Relaxed point defects in Se4GeCu2Sr (I-42m)

Each is one defect in a periodic cell, named by the atoms that it adds and removes. Nearby atoms may have rearranged, and its site needn't be the most stable one. Unless it was free, the lattice is the bulk crystal's, which may come from another functional.

One Sr vacancy (Cu12Ge6Se24Sr5, charge -2), relaxed in r2SCAN:
47
Lattice="-6.6111 0 8.6311 -6.6111 0 -8.6311 -3.3056 -9.9166 -4.3155" pbc="T T T"
Se -7.968 -5.304 -10.059
Ge -6.659 -6.646 -8.592
Se -7.977 -1.37 -7.375
Se -8.015 -7.998 -7.236
Cu -13.135 -9.887 -6.528
Cu -9.914 -6.67 -6.47
Cu -6.646 -3.247 -6.504
Se -4.679 -8.581 -5.807
Se -8.555 -4.659 -5.676
Se -4.766 -1.876 -5.678
Se -11.272 -8.534 -5.583
Ge -3.382 -3.263 -4.402
Ge -9.913 -9.914 -4.257
Sr -6.602 -6.652 -4.316
Sr -13.213 -6.545 -4.321
Ge -9.841 -3.255 -4.26
Se -15.167 -8.537 -3.077
Se -8.462 -1.862 -2.978
Se -11.218 -4.633 -2.88
Se -4.649 -4.648 -2.941
Se -8.544 -8.582 -2.847
Cu -13.326 -9.912 -2.167
Cu -3.352 -6.66 -2.216
Cu -13.254 -3.333 -2.196
Cu -6.609 -3.244 -2.152
Cu -3.427 -0.044 -2.188
Cu -9.928 -6.622 -2.149
Se -11.869 -1.345 -1.479
Se -11.889 -7.975 -1.355
Se -7.936 -5.244 -1.395
Se -5.162 -8.041 -1.328
Se -5.227 -1.395 -1.235
Ge -6.564 -6.655 -0.066
Sr -3.288 -3.384 0.003
Sr -9.902 -3.235 -0.009
Se -7.93 -7.953 1.383
Se -5.264 -5.293 1.4
Se -11.886 -5.226 1.351
Se -7.953 -1.327 1.493
Cu -9.936 -6.616 2.118
Cu -6.588 -3.313 2.152
Cu -3.208 -0.026 2.151
Se -8.588 -4.644 2.892
Se -4.622 -1.968 2.943
Ge -9.925 -9.913 4.226
Sr -6.605 -0.009 4.323
Se -8.602 -1.976 5.666

One Cu vacancy (Cu11Ge6Se24Sr6, charge -1), loosely relaxed in r2SCAN:
47
Lattice="-6.6111 0 8.6311 -6.6111 0 -8.6311 -3.3056 -9.9166 -4.3155" pbc="T T T"
Ge -9.883 -9.912 -12.892
Se -7.877 -5.19 -10.082
Sr -9.895 -9.859 -8.704
Se -7.934 -7.92 -7.252
Se -7.955 -1.358 -7.214
Cu -13.233 -9.894 -6.51
Cu -6.612 -9.878 -6.488
Cu -9.918 -6.623 -6.503
Cu -6.58 -3.277 -6.499
Se -4.644 -8.569 -5.652
Se -11.303 -8.545 -5.718
Se -8.538 -4.667 -5.735
Se -4.628 -1.979 -5.69
Ge -9.894 -3.314 -4.361
Ge -9.94 -9.891 -4.339
Sr -13.241 -6.61 -4.217
Sr -6.581 -6.596 -4.244
Ge -3.354 -3.323 -4.234
Se -8.56 -1.924 -2.978
Se -15.098 -8.641 -2.866
Se -8.613 -8.553 -2.932
Se -11.217 -4.625 -2.919
Se -4.705 -4.613 -2.813
Cu -6.621 -3.271 -2.326
Cu -9.927 -6.585 -2.164
Cu -13.156 -3.282 -2.049
Se -5.363 -8.053 -1.438
Se -11.84 -7.944 -1.376
Se -7.987 -5.244 -1.383
Se -11.861 -1.331 -1.397
Se -5.256 -1.284 -1.407
Ge -6.629 -6.652 -0.053
Sr -3.292 -3.313 -0.074
Sr -9.903 -9.914 0.019
Ge -13.218 -6.555 -0.041
Sr -9.935 -3.297 0.021
Se -5.254 -5.293 1.324
Se -7.972 -7.929 1.428
Se -11.854 -5.268 1.411
Se -7.927 -1.373 1.404
Cu -9.876 -0.065 1.996
Cu -9.935 -6.633 2.155
Cu -6.674 -3.404 2.151
Cu -3.411 -0.041 2.295
Se -4.694 -2.008 2.884
Se -8.591 -4.679 3.01
Se -8.569 -1.938 5.733

One Ge vacancy (Cu12Ge5Se24Sr6, charge -4), relaxed in r2SCAN:
47
Lattice="-6.6111 0 8.6311 -6.6111 0 -8.6311 -3.3056 -9.9166 -4.3155" pbc="T T T"
Se -7.831 -5.166 -10.069
Sr -9.924 -9.912 -9.177
Se -8.102 -7.948 -7.378
Se -7.962 -1.264 -7.3
Cu -6.733 -3.173 -6.667
Cu -10.044 -6.685 -6.527
Cu -6.579 -9.767 -6.435
Se -8.687 -4.726 -5.755
Se -4.527 -2.01 -5.82
Se -11.317 -8.616 -5.705
Se -4.663 -8.582 -5.625
Sr -6.598 -6.674 -4.49
Ge -9.929 -3.313 -4.328
Sr -13.235 -6.716 -4.127
Se -8.414 -1.97 -3.083
Se -15.164 -8.609 -2.966
Se -8.504 -8.623 -2.983
Se -4.632 -4.754 -2.963
Se -11.16 -4.726 -2.893
Cu -3.2 -6.715 -2.293
Cu -6.52 -3.344 -2.298
Cu -13.238 -9.755 -2.157
Cu -9.785 -6.672 -2.177
Cu -9.959 -0.132 -2.128
Cu -13.049 -3.188 -1.93
Se -5.385 -7.907 -1.52
Se -7.977 -5.206 -1.361
Se -5.208 -1.351 -1.411
Se -11.873 -1.249 -1.266
Se -11.674 -7.972 -1.213
Sr -10.026 -3.214 -0.113
Ge -13.211 -6.606 -0.011
Ge -6.608 -6.571 -0.012
Ge -6.605 -0.035 -0.033
Sr -3.162 -3.213 0.068
Sr -9.907 -9.897 0.625
Se -5.231 -5.184 1.311
Se -11.97 -5.136 1.397
Se -8.001 -1.342 1.353
Se -7.853 -7.857 1.533
Cu -3.316 -0.214 2.137
Cu -6.733 -3.293 2.229
Cu -10.07 -6.662 2.262
Se -8.54 -4.756 3.012
Se -4.857 -1.967 3.107
Ge -9.899 -3.333 4.324
Se -8.652 -2.008 5.837

One Ge vacancy (Cu12Ge5Se24Sr6, charge -3, atomic moments summing to 0.8 μB), relaxed in r2SCAN:
47
Lattice="-6.6111 0 8.6311 -6.6111 0 -8.6311 -3.3056 -9.9166 -4.3155" pbc="T T T"
Se -7.845 -5.221 -10.112
Sr -9.926 -9.909 -9.105
Se -8.091 -7.926 -7.347
Se -7.973 -1.234 -7.279
Cu -6.751 -3.152 -6.656
Cu -10.042 -6.658 -6.506
Cu -6.593 -9.77 -6.442
Se -4.52 -1.988 -5.791
Se -11.293 -8.63 -5.724
Se -4.664 -8.585 -5.665
Se -8.676 -4.706 -5.737
Sr -6.587 -6.667 -4.474
Ge -9.933 -3.295 -4.326
Sr -13.229 -6.73 -4.184
Se -8.426 -1.965 -3.065
Se -15.161 -8.642 -2.965
Se -8.514 -8.603 -2.983
Se -11.189 -4.7 -2.891
Se -4.625 -4.744 -2.938
Cu -3.212 -6.733 -2.332
Cu -9.828 -6.651 -2.17
Cu -6.552 -3.355 -2.239
Cu -13.209 -9.718 -2.128
Cu -9.931 -0.142 -2.127
Cu -13.025 -3.21 -1.921
Se -5.38 -7.927 -1.53
Se -7.983 -5.224 -1.359
Se -5.202 -1.36 -1.406
Se -11.863 -1.238 -1.277
Se -11.679 -7.978 -1.198
Sr -9.985 -3.197 -0.091
Ge -13.213 -6.606 -0.009
Ge -6.602 -6.59 -0.022
Ge -6.592 -0.034 -0.03
Sr -3.155 -3.229 0.062
Sr -9.899 -9.904 0.571
Se -5.232 -5.197 1.304
Se -11.977 -5.111 1.371
Se -7.98 -1.324 1.384
Se -7.849 -7.875 1.523
Cu -3.369 -0.234 2.092
Cu -6.73 -3.33 2.186
Cu -10.096 -6.64 2.257
Se -8.552 -4.758 3
Se -4.856 -1.976 3.073
Ge -9.892 -3.333 4.336
Se -8.627 -2.015 5.853

One interstitial Se atom (Cu12Ge6Se25Sr6, charge -2), relaxed in r2SCAN:
49
Lattice="-6.6111 0 8.6311 -6.6111 0 -8.6311 -3.3056 -9.9166 -4.3155" pbc="T T T"
Se -7.782 -5.098 -10.009
Sr -10.161 -9.776 -8.754
Se -7.946 -8.004 -7.297
Se -7.999 -1.36 -7.253
Cu -9.876 -6.733 -6.534
Cu -6.627 -3.23 -6.479
Cu -13.581 -9.482 -6.233
Se -8.567 -4.71 -5.791
Se -11.293 -8.603 -5.657
Se -4.733 -1.76 -5.736
Se -4.755 -8.595 -5.647
Sr -13.21 -6.475 -4.378
Ge -3.307 -9.851 -4.255
Ge -9.843 -3.406 -4.304
Sr -6.569 -6.551 -4.245
Se -8.462 -8.669 -3.019
Se -15.023 -8.539 -2.962
Se -4.49 -4.495 -2.975
Se -11.174 -4.699 -2.854
Se -8.31 -2.261 -2.923
Cu -6.652 -3.832 -2.351
Cu -2.91 -6.361 -2.274
Cu -13.063 -3.191 -2.238
Cu -9.88 -6.774 -2.065
Cu -3.4 -0.034 -2.02
Se -4.852 -7.56 -1.844
Se -5.296 -1.411 -1.458
Se -11.809 -8.028 -1.338
Se -7.955 -5.559 -1.288
Se -11.803 -1.325 -1.268
Ge -6.513 -7.083 -0.054
Sr -9.764 -3.359 -0.064
Se -6.583 -9.532 -0.004
Ge -13.183 -6.616 -0.014
Sr -3.387 -3.389 0.002
Ge -6.587 -0.06 -0.038
Sr -9.621 -9.745 0.183
Se -5.242 -5.508 1.324
Se -11.914 -5.133 1.343
Se -7.844 -1.416 1.421
Se -8.233 -7.487 1.828
Cu -9.782 -0.055 1.959
Cu -3.54 -0.445 2.053
Cu -6.611 -3.682 2.17
Cu -10.293 -6.486 2.374
Se -8.702 -4.493 2.967
Se -4.851 -2.266 2.966
Ge -9.911 -2.972 4.304
Se -8.434 -1.808 5.731

One interstitial Se atom (Cu12Ge6Se25Sr6, charge -1, atomic moments summing to 0.8 μB), loosely relaxed in r2SCAN:
49
Lattice="-6.6111 0 8.6311 -6.6111 0 -8.6311 -3.3056 -9.9166 -4.3155" pbc="T T T"
Se -7.803 -5.107 -9.993
Sr -10.139 -9.772 -8.763
Se -7.946 -7.988 -7.274
Se -8.025 -1.332 -7.269
Cu -9.882 -6.727 -6.532
Cu -6.665 -3.216 -6.451
Cu -13.541 -9.543 -6.199
Se -8.578 -4.689 -5.797
Se -4.707 -1.784 -5.779
Se -4.719 -8.579 -5.736
Se -11.287 -8.61 -5.637
Ge -3.318 -9.844 -4.285
Sr -6.598 -6.579 -4.326
Sr -13.157 -6.481 -4.308
Ge -9.833 -3.395 -4.282
Ge -3.352 -3.042 -4.341
Se -8.473 -8.655 -3.035
Se -15.045 -8.554 -2.963
Se -4.54 -4.556 -2.989
Se -8.28 -2.246 -2.93
Se -11.143 -4.686 -2.797
Cu -6.71 -3.911 -2.411
Cu -2.92 -6.381 -2.263
Cu -13.072 -3.226 -2.265
Cu -9.894 -6.808 -2.055
Cu -3.345 -0.027 -2.047
Se -4.889 -7.549 -1.843
Se -5.248 -1.39 -1.478
Se -11.834 -8.031 -1.341
Se -11.825 -1.343 -1.277
Se -8.006 -5.562 -1.248
Ge -6.498 -7.017 -0.062
Se -6.628 -9.464 0.037
Ge -13.191 -6.611 -0.005
Sr -3.386 -3.395 -0.006
Sr -9.782 -3.326 -0.024
Ge -6.563 -0.078 -0.05
Sr -9.666 -9.765 0.176
Se -5.25 -5.483 1.348
Se -11.928 -5.14 1.376
Se -7.827 -1.414 1.431
Se -8.201 -7.542 1.898
Cu -3.524 -0.387 2.049
Cu -9.777 -0.046 1.951
Cu -6.598 -3.598 2.125
Cu -10.188 -6.396 2.388
Se -8.647 -4.528 2.977
Se -4.821 -2.231 2.982
Se -8.46 -1.876 5.691

One interstitial Sr atom (Cu12Ge6Se24Sr7, charge +2), loosely relaxed in r2SCAN:
49
Lattice="-6.6111 0 8.6311 -6.6111 0 -8.6311 -3.3056 -9.9166 -4.3155" pbc="T T T"
Ge -9.881 -9.895 -12.891
Se -7.787 -5.145 -10.035
Sr -9.54 -9.894 -8.518
Se -8.061 -1.35 -7.325
Se -7.853 -7.856 -7.154
Cu -6.56 -9.88 -6.549
Cu -9.886 -6.635 -6.421
Cu -6.596 -3.357 -6.449
Cu -13.177 -9.844 -6.225
Se -4.638 -2.01 -5.816
Se -4.66 -8.587 -5.662
Se -8.583 -4.61 -5.739
Se -11.189 -8.583 -5.635
Sr -6.593 -6.514 -4.378
Ge -3.359 -3.353 -4.339
Sr -13.118 -6.59 -4.162
Ge -9.93 -3.377 -4.244
Se -8.408 -8.608 -2.953
Se -8.513 -1.854 -3.014
Se -4.725 -4.603 -2.912
Se -15.16 -8.554 -2.849
Se -11.096 -4.692 -2.71
Cu -6.726 -3.36 -2.297
Cu -13.08 -3.209 -2.187
Cu -3.075 -6.332 -2.149
Cu -9.831 -6.716 -2.028
Se -11.843 -7.995 -1.404
Se -7.908 -5.318 -1.354
Se -11.821 -1.317 -1.323
Se -5.126 -1.33 -1.28
Se -4.807 -7.664 -1.217
Ge -13.141 -6.581 -0.015
Sr -3.372 -3.557 0.026
Sr -9.853 -3.319 0.044
Ge -6.496 -6.575 0.056
Ge -6.584 -0.04 0.08
Cu -3.371 -0.204 0.221
Se -7.924 -8.076 1.275
Se -11.791 -5.286 1.391
Se -7.929 -1.35 1.507
Se -5.322 -5.323 1.633
Cu -9.879 -6.738 2.06
Cu -9.921 -0.008 2.087
Cu -6.897 -3.447 2.235
Se -8.637 -4.837 3.032
Se -5.023 -2.269 3.153
Sr -3.242 -0.011 3.415
Sr -6.883 -0.073 4.481
Se -8.655 -2.066 5.783

One interstitial Sr atom (Cu12Ge6Se24Sr7, charge +1, atomic moments summing to 0.7 μB), loosely relaxed in r2SCAN:
49
Lattice="-6.6111 0 8.6311 -6.6111 0 -8.6311 -3.3056 -9.9166 -4.3155" pbc="T T T"
Ge -9.886 -9.887 -12.892
Se -7.812 -5.149 -10.024
Sr -9.518 -9.904 -8.454
Se -8.027 -1.367 -7.304
Se -7.819 -7.854 -7.145
Cu -6.518 -9.87 -6.521
Cu -9.906 -6.59 -6.419
Cu -6.569 -3.433 -6.443
Cu -13.128 -9.848 -6.168
Se -8.573 -4.647 -5.801
Se -4.662 -2.027 -5.799
Se -4.638 -8.559 -5.665
Se -11.16 -8.501 -5.603
Sr -6.628 -6.508 -4.385
Ge -3.365 -3.362 -4.331
Ge -9.914 -3.284 -4.284
Sr -13.103 -6.557 -4.132
Se -8.392 -8.611 -2.918
Se -15.166 -8.544 -2.857
Se -4.724 -4.616 -2.896
Se -8.383 -1.771 -2.832
Se -11.099 -4.677 -2.738
Cu -6.687 -3.353 -2.195
Cu -13.077 -3.221 -2.198
Cu -9.874 -6.723 -2.089
Cu -3.104 -6.329 -2.131
Se -11.863 -8.007 -1.429
Se -7.894 -5.345 -1.378
Se -11.842 -1.296 -1.354
Se -5.093 -1.311 -1.261
Se -4.813 -7.718 -1.197
Sr -9.842 -3.301 -0.072
Ge -13.132 -6.584 -0.027
Ge -6.498 -6.6 0.055
Sr -3.383 -3.559 0.084
Ge -6.58 -0.019 0.085
Cu -3.361 -0.241 0.262
Se -7.905 -8.116 1.277
Se -11.732 -5.299 1.335
Se -8.01 -1.318 1.457
Se -5.377 -5.297 1.632
Cu -9.839 -6.768 2.04
Cu -9.988 -0.035 2.062
Cu -7.018 -3.423 2.162
Se -5.125 -2.247 3.025
Se -8.657 -4.865 3.052
Sr -3.24 -0.107 3.462
Sr -6.885 -0.078 4.421
Se -8.644 -2.067 5.777

One interstitial Cu atom (Cu13Ge6Se24Sr6, charge +1), loosely relaxed in r2SCAN:
49
Lattice="-6.6111 0 8.6311 -6.6111 0 -8.6311 -3.3056 -9.9166 -4.3155" pbc="T T T"
Ge -9.865 -9.893 -12.791
Se -7.685 -5.092 -9.89
Sr -9.603 -9.827 -8.597
Se -7.854 -7.857 -7.091
Se -7.751 -1.446 -7.045
Cu -13.345 -9.9 -6.778
Cu -6.597 -9.87 -6.455
Cu -10.009 -6.603 -6.494
Cu -6.506 -3.429 -6.518
Se -11.316 -8.625 -5.982
Se -8.586 -4.675 -5.812
Se -4.609 -8.614 -5.603
Se -4.556 -2.051 -5.622
Cu -9.17 -0.636 -4.99
Ge -10.031 -9.905 -4.475
Ge -9.908 -3.283 -4.457
Sr -13.087 -6.664 -4.407
Sr -6.522 -6.522 -4.381
Se -8.835 -8.236 -3.308
Se -8.56 -1.89 -3.065
Se -11.319 -4.505 -2.995
Se -15.083 -8.5 -2.828
Se -4.459 -4.805 -2.847
Cu -10.319 -6.566 -2.419
Cu -2.708 -6.35 -2.397
Cu -7.434 -9.53 -2.059
Cu -13.116 -3.094 -2.031
Cu -6.28 -3.492 -1.839
Se -7.921 -5.235 -1.577
Se -5.447 -8.236 -1.44
Se -5.243 -1.363 -1.398
Se -11.842 -8.052 -1.287
Se -11.747 -1.276 -1.231
Ge -6.659 -6.637 -0.144
Sr -9.83 -3.339 0.009
Sr -3.202 -3.267 0.05
Ge -13.099 -6.608 0.07
Se -5.286 -5.262 1.234
Se -8.014 -7.888 1.337
Se -11.714 -5.287 1.445
Se -7.943 -1.291 1.401
Cu -6.746 -3.359 1.924
Cu -9.877 -6.664 2.255
Cu -9.933 -0.067 2.26
Se -4.734 -1.937 2.745
Se -8.466 -4.696 3.009
Ge -9.798 -3.35 4.408
Sr -6.635 -0.074 4.488
Se -8.566 -1.97 5.887

One interstitial Ge atom (Cu12Ge7Se24Sr6, charge +2), relaxed in r2SCAN:
49
Lattice="-6.6111 0 8.6311 -6.6111 0 -8.6311 -3.3056 -9.9166 -4.3155" pbc="T T T"
Se -7.704 -5.11 -9.954
Ge -6.593 0.001 -8.528
Se -7.898 -7.97 -7.211
Se -7.88 -1.381 -7.133
Cu -6.638 -3.338 -6.664
Cu -9.983 -6.811 -6.563
Cu -6.569 -9.885 -6.441
Cu -13.713 -9.32 -6.192
Se -8.674 -4.8 -5.951
Se -11.401 -8.684 -5.845
Se -4.597 -8.606 -5.663
Se -4.474 -2.11 -5.743
Sr -6.621 -6.567 -4.482
Ge -9.816 -3.41 -4.483
Sr -6.264 -0.043 -4.474
Sr -12.975 -6.568 -4.157
Ge -9.782 -0.194 -4.007
Se -8.694 -8.475 -3.208
Se -8.232 -2.133 -3.237
Se -15.077 -8.539 -2.893
Se -4.506 -4.873 -2.918
Se -11.152 -4.492 -2.871
Cu -2.741 -6.421 -2.417
Cu -9.982 -6.579 -2.27
Cu -6.345 -3.465 -2.187
Cu -7.103 -9.83 -2.085
Cu -13.093 -3.117 -2.127
Se -7.909 -5.284 -1.594
Se -5.247 -1.392 -1.501
Se -11.809 -7.98 -1.368
Se -5.417 -8.263 -1.271
Se -11.729 -1.3 -1.209
Ge -6.712 -6.61 -0.074
Ge -6.685 -0.101 -0.144
Ge -13.135 -6.623 0.033
Sr -9.818 -3.419 0.047
Sr -3.278 -3.327 -0.013
Se -8.356 -7.747 1.169
Se -5.283 -5.354 1.308
Se -7.912 -1.396 1.395
Se -11.851 -5.236 1.459
Cu -6.681 -3.426 2.006
Cu -9.87 -0.054 2.238
Cu -10.003 -6.461 2.357
Se -4.707 -2.064 2.802
Se -8.415 -4.742 3.1
Sr -6.744 -0.146 4.32
Ge -9.805 -3.38 4.407
Se -8.577 -2.002 5.9

One interstitial Ge atom (Cu12Ge7Se24Sr6, charge +1, atomic moments summing to 0.7 μB), relaxed in r2SCAN:
49
Lattice="-6.6111 0 8.6311 -6.6111 0 -8.6311 -3.3056 -9.9166 -4.3155" pbc="T T T"
Se -7.858 -5.24 -10.017
Se -7.862 -7.95 -7.169
Se -7.944 -1.325 -7.222
Cu -6.825 -3.35 -6.641
Cu -6.532 -9.907 -6.506
Cu -9.97 -6.786 -6.518
Cu -13.59 -9.411 -6.391
Se -11.32 -8.649 -5.762
Se -8.637 -4.827 -5.812
Se -4.54 -2.059 -5.776
Se -4.581 -8.551 -5.741
Sr -6.582 -6.624 -4.355
Ge -9.875 -3.449 -4.389
Sr -6.272 0 -4.404
Ge -16.483 -9.894 -4.319
Ge -9.667 -0.068 -4.269
Sr -13.065 -6.586 -4.192
Se -8.322 -2.078 -3.192
Se -8.506 -8.628 -2.962
Se -15.097 -8.577 -2.913
Se -4.557 -4.742 -2.92
Se -11.157 -4.607 -2.784
Cu -6.42 -3.361 -2.284
Cu -13.146 -3.266 -2.196
Cu -9.861 -6.662 -2.106
Cu -3.131 -6.603 -2.074
Se -7.894 -5.225 -1.529
Se -5.208 -1.357 -1.452
Se -11.824 -7.984 -1.372
Se -11.764 -1.292 -1.376
Se -5.078 -7.89 -1.34
Ge -6.605 -6.547 -0.069
Ge -13.168 -6.611 0.008
Sr -3.312 -3.371 -0.001
Sr -9.837 -3.312 0.002
Ge -6.599 -0.049 -0.048
Se -8.259 -7.687 1.184
Se -5.299 -5.319 1.425
Se -11.905 -5.14 1.353
Se -7.895 -1.375 1.423
Cu -3.516 -0.33 2.044
Cu -6.771 -3.453 2.094
Cu -10.096 -6.435 2.22
Cu -9.873 -0.056 2.223
Se -4.817 -2.23 2.914
Se -8.524 -4.764 3.069
Sr -6.632 -0.087 4.288
Ge -9.85 -3.33 4.355
Se -8.535 -1.986 5.796

Se in place of one Sr atom (Cu12Ge6Se25Sr5, charge -2), relaxed in r2SCAN:
48
Lattice="-6.6111 0 8.6311 -6.6111 0 -8.6311 -3.3056 -9.9166 -4.3155" pbc="T T T"
Cu -9.238 -6.792 -10.647
Se -7.647 -5.197 -9.868
Se -10.09 -8.344 -8.996
Ge -6.488 -6.626 -8.414
Se -7.842 -1.34 -7.333
Se -7.813 -7.968 -6.93
Cu -10.192 -7.277 -6.897
Cu -6.522 -3.154 -6.192
Se -8.45 -4.532 -5.789
Se -4.527 -8.496 -5.72
Se -11.489 -8.594 -5.42
Se -4.801 -1.849 -5.157
Ge -16.426 -9.848 -4.366
Ge -9.795 -3.219 -4.391
Sr -6.527 -6.525 -4.324
Sr -13.18 -6.333 -4.31
Ge -3.264 -3.386 -4.122
Cu -5.207 -0.207 -3.403
Se -8.497 -1.641 -3.263
Se -14.745 -8.651 -3.248
Se -8.534 -8.591 -2.95
Se -11.064 -4.597 -2.912
Se -4.3 -4.998 -2.749
Cu -13.03 -3.33 -2.298
Cu -9.904 -0.026 -2.178
Cu -9.915 -6.69 -2.044
Cu -7.188 -3.04 -1.899
Se -5.589 -8.222 -1.59
Se -7.948 -5.238 -1.495
Se -11.8 -1.356 -1.436
Se -5.462 -1.495 -1.3
Se -11.794 -7.949 -1.231
Ge -6.585 -6.608 -0.085
Sr -3.208 -3.322 -0.064
Sr -9.93 -3.334 -0.008
Ge -6.706 -0.018 0.093
Se -5.152 -5.312 1.302
Se -7.895 -7.873 1.405
Se -11.771 -5.197 1.587
Se -7.979 -1.4 1.554
Cu -3.33 -0.358 1.996
Cu -6.578 -3.459 2.106
Cu -10.088 -0.412 2.115
Cu -9.808 -6.63 2.24
Se -8.616 -4.567 2.86
Se -4.756 -2.048 2.903
Sr -6.576 -0.003 4.46
Se -8.417 -2.104 5.828

Se in place of one Sr atom (Cu12Ge6Se25Sr5, charge -1, atomic moments summing to 0.8 μB), relaxed in r2SCAN:
48
Lattice="-6.6111 0 8.6311 -6.6111 0 -8.6311 -3.3056 -9.9166 -4.3155" pbc="T T T"
Cu -9.237 -6.805 -10.666
Se -7.64 -5.207 -9.878
Se -10.086 -8.348 -9.027
Ge -6.477 -6.639 -8.431
Se -7.847 -1.335 -7.304
Se -7.802 -7.98 -6.954
Cu -10.158 -7.232 -6.938
Cu -6.539 -3.173 -6.209
Se -8.479 -4.554 -5.797
Se -4.535 -8.492 -5.707
Se -11.459 -8.602 -5.484
Se -4.782 -1.872 -5.187
Ge -16.444 -9.86 -4.359
Ge -9.799 -3.223 -4.39
Sr -6.545 -6.525 -4.314
Sr -13.151 -6.353 -4.319
Ge -3.252 -3.389 -4.111
Cu -5.179 -0.221 -3.447
Se -8.492 -1.651 -3.261
Se -14.763 -8.657 -3.208
Se -8.541 -8.592 -2.966
Se -11.062 -4.592 -2.904
Se -4.297 -5.014 -2.752
Cu -13.035 -3.329 -2.305
Cu -9.905 -0.036 -2.169
Cu -9.91 -6.67 -2.061
Cu -7.176 -3.04 -1.892
Se -5.625 -8.239 -1.525
Se -7.949 -5.232 -1.472
Se -11.804 -1.35 -1.428
Se -5.437 -1.495 -1.334
Se -11.79 -7.961 -1.25
Sr -3.202 -3.319 -0.066
Ge -6.62 -6.598 -0.037
Sr -9.941 -3.33 0.003
Ge -6.686 -0.031 0.055
Se -5.155 -5.312 1.321
Se -7.924 -7.862 1.46
Se -7.974 -1.396 1.518
Se -11.782 -5.202 1.587
Cu -3.359 -0.351 1.965
Cu -6.581 -3.425 2.152
Cu -10.043 -0.359 2.152
Cu -9.852 -6.591 2.28
Se -8.599 -4.565 2.871
Se -4.755 -2.042 2.907
Sr -6.579 -0.007 4.462
Se -8.42 -2.095 5.836

Se in place of one Cu atom (Cu11Ge6Se25Sr6, charge +1), loosely relaxed in r2SCAN:
48
Lattice="-6.6111 0 8.6311 -6.6111 0 -8.6311 -3.3056 -9.9166 -4.3155" pbc="T T T"
Ge -9.923 -9.909 -12.85
Sr -9.992 -9.841 -8.571
Se -7.9 -7.957 -7.25
Se -7.978 -1.363 -7.166
Cu -6.532 -9.88 -6.499
Cu -13.248 -9.756 -6.508
Cu -9.853 -6.647 -6.5
Cu -6.585 -3.283 -6.46
Se -11.278 -8.532 -5.692
Se -8.553 -4.649 -5.743
Se -4.604 -8.527 -5.643
Se -4.677 -1.958 -5.558
Ge -9.917 -3.313 -4.359
Sr -13.286 -6.66 -4.258
Sr -6.618 -6.587 -4.319
Ge -3.284 -3.322 -4.234
Se -8.614 -8.58 -2.907
Se -11.25 -4.645 -2.938
Se -8.682 -1.864 -2.941
Se -4.797 -4.449 -2.797
Se -15.068 -8.815 -2.629
Cu -12.996 -3.097 -2.268
Se -3.299 -6.666 -2.117
Cu -9.892 -6.569 -2.111
Cu -6.746 -3.047 -2.113
Se -5.493 -8.104 -1.597
Se -7.939 -5.189 -1.487
Se -14.364 -5.125 -1.546
Se -11.844 -7.97 -1.441
Se -5.21 -1.26 -1.363
Se -11.778 -1.232 -1.305
Ge -13.214 -6.606 -0.062
Ge -6.627 -6.595 -0.113
Sr -9.885 -9.905 0.003
Sr -9.93 -3.322 -0.032
Sr -3.288 -3.336 -0.023
Ge -6.646 0.001 0.007
Se -7.99 -7.879 1.335
Se -5.215 -5.352 1.306
Se -11.886 -5.253 1.361
Se -7.892 -1.472 1.392
Cu -3.522 -0.251 1.99
Cu -9.966 -6.61 2.095
Cu -6.656 -3.522 2.118
Cu -9.704 -0.209 2.295
Se -4.781 -2.088 2.908
Se -8.62 -4.708 2.962
Se -8.505 -1.957 5.762

Sr in place of one Se atom (Cu12Ge6Se23Sr7, charge +2), loosely relaxed in r2SCAN:
48
Lattice="-6.6111 0 8.6311 -6.6111 0 -8.6311 -3.3056 -9.9166 -4.3155" pbc="T T T"
Sr -8.497 -8.437 -10.506
Se -8.099 -5.374 -10.278
Ge -6.693 -6.581 -8.688
Se -8.081 -8.037 -7.398
Se -7.801 -1.117 -7.171
Cu -6.824 -3.264 -6.723
Cu -6.603 -9.894 -6.585
Cu -9.93 -6.729 -6.478
Se -4.673 -8.565 -5.882
Se -4.679 -1.707 -5.798
Se -8.56 -4.707 -5.666
Se -11.273 -8.678 -5.627
Sr -13.126 -6.42 -4.721
Sr -6.644 -6.748 -4.35
Ge -9.955 -3.433 -4.267
Sr -6.951 -0.349 -3.897
Se -4.932 -4.455 -3.255
Se -11.324 -4.795 -2.898
Se -8.559 -8.617 -2.761
Se -8.762 -2.178 -2.636
Cu -13.189 -3.297 -2.332
Cu -9.791 -6.56 -2.167
Cu -6.617 -3.183 -2.124
Cu -9.992 -0.038 -2.104
Cu -3.789 -5.924 -1.869
Se -11.993 -8.019 -1.514
Se -11.961 -1.342 -1.457
Se -5.043 -7.956 -1.448
Se -7.858 -5.275 -1.414
Se -5.158 -1.321 -1.347
Ge -6.485 -6.624 -0.081
Sr -10.042 -3.347 -0.028
Sr -9.825 -9.892 0.102
Sr -3.081 -3.132 0.093
Ge -6.537 -0.037 0.078
Se -5.082 -5.263 1.251
Se -7.79 -1.616 1.282
Se -7.811 -7.935 1.391
Se -12.044 -5.212 1.354
Cu -3.336 -0.181 1.992
Cu -6.462 -3.464 2.097
Cu -9.902 -6.656 2.177
Cu -9.293 -0.374 2.556
Se -8.701 -4.614 2.744
Se -4.646 -2.035 3.005
Ge -9.677 -9.577 4.237
Ge -9.957 -3.187 4.18
Se -8.552 -1.992 5.655
